Relaxed surfaces of Co2As3Sb3 (R-3)

Miller indices refer to the conventional cell with roughly a = 12.2 Å, c = 14.9 Å. A slab's termination, or an adsorbate's site, needn't be the most stable one. Unless it was free, the lattice is the bulk crystal's, which may come from another functional.

A (10-11) slab (12 As, 8 Co and 12 Sb atoms), relaxed in RPBE:
32
Lattice="8.7624 0 0 0.0091 8.7624 0 0 0 23.0589" pbc="T T F"
As 6.471 3.003 7.047
Sb 6.268 5.761 6.974
Sb 3.05 8.717 8.428
Sb 4.35 3.058 8.639
As 5.797 8.723 8.714
As 4.393 5.694 8.916
Co 6.669 2.082 9.25
Co 2.32 6.509 9.431
Co 6.504 6.612 9.428
Co 2.184 2.147 9.464
As 0.046 1.383 10.104
As 1.45 4.365 10.06
Sb 0.055 7.409 10.099
Sb 7.434 4.354 10.166
Sb 5.695 1.326 11.471
As 2.967 1.431 11.498
As 5.814 7.322 11.561
Sb 3.085 7.427 11.588
Sb 1.346 4.399 12.893
Sb 8.726 1.345 12.96
As 7.33 4.388 12.999
As 8.734 7.37 12.955
Co 2.276 2.142 13.631
Co 6.46 2.244 13.627
Co 6.596 6.606 13.595
Co 2.111 6.671 13.809
As 4.388 3.06 14.143
As 2.983 0.031 14.345
Sb 4.43 5.695 14.42
Sb 5.73 0.036 14.631
As 2.309 5.75 16.012
Sb 2.512 2.993 16.085

A (10-11) slab with H added as an adsorbate (12 As, 8 Co, 1 H and 12 Sb atoms), relaxed in RPBE with the first 18 atoms held:
33
Lattice="8.7624 0 0 0.0091 8.7624 0 0 0 23.0589" pbc="T T F"
Sb 6.268 5.761 5.724
As 6.471 3.003 5.797
Sb 3.05 8.717 7.178
Sb 4.35 3.058 7.389
As 5.797 8.723 7.464
As 4.393 5.694 7.666
Co 6.669 2.082 8
Co 2.184 2.147 8.214
Co 2.32 6.509 8.181
Co 6.504 6.612 8.178
As 1.45 4.365 8.81
Sb 0.055 7.409 8.849
As 0.046 1.383 8.854
Sb 7.434 4.354 8.916
Sb 5.695 1.326 10.221
As 2.967 1.431 10.248
As 5.814 7.322 10.311
Sb 3.085 7.427 10.338
Sb 1.351 4.412 11.595
Sb 8.719 1.322 11.67
As 7.34 4.386 11.742
As 8.748 7.353 11.719
Co 6.606 6.603 12.334
Co 2.236 2.152 12.425
Co 6.471 2.24 12.369
Co 2.13 6.643 12.554
As 4.388 3.064 12.858
As 3.067 8.756 13.064
Sb 4.451 5.707 13.163
Sb 5.765 0.034 13.395
H 1.293 2.335 13.667
As 2.393 5.787 14.802
Sb 2.731 3.026 14.948

A (10-11) slab with H added as an adsorbate (12 As, 8 Co, 1 H and 12 Sb atoms), relaxed in RPBE with the first 18 atoms held:
33
Lattice="8.7624 0 0 0.0091 8.7624 0 0 0 23.0589" pbc="T T F"
Sb 6.268 5.761 5.724
As 6.471 3.003 5.797
Sb 3.05 8.717 7.178
Sb 4.35 3.058 7.389
As 5.797 8.723 7.464
As 4.393 5.694 7.666
Co 6.669 2.082 8
Co 2.184 2.147 8.214
Co 2.32 6.509 8.181
Co 6.504 6.612 8.178
As 1.45 4.365 8.81
Sb 0.055 7.409 8.849
As 0.046 1.383 8.854
Sb 7.434 4.354 8.916
Sb 5.695 1.326 10.221
As 2.967 1.431 10.248
As 5.814 7.322 10.311
Sb 3.085 7.427 10.338
Sb 1.347 4.368 11.59
Sb 8.728 1.33 11.72
As 7.33 4.359 11.742
As 8.728 7.353 11.7
Co 6.592 6.576 12.326
Co 2.276 2.144 12.389
Co 6.463 2.216 12.384
Co 2.1 6.633 12.541
As 4.391 3.002 12.974
Sb 4.395 5.654 13.026
As 3.035 0.025 13.065
Sb 5.756 8.753 13.389
H 1.258 6.252 13.87
Sb 2.514 2.954 14.87
As 2.558 5.767 14.95
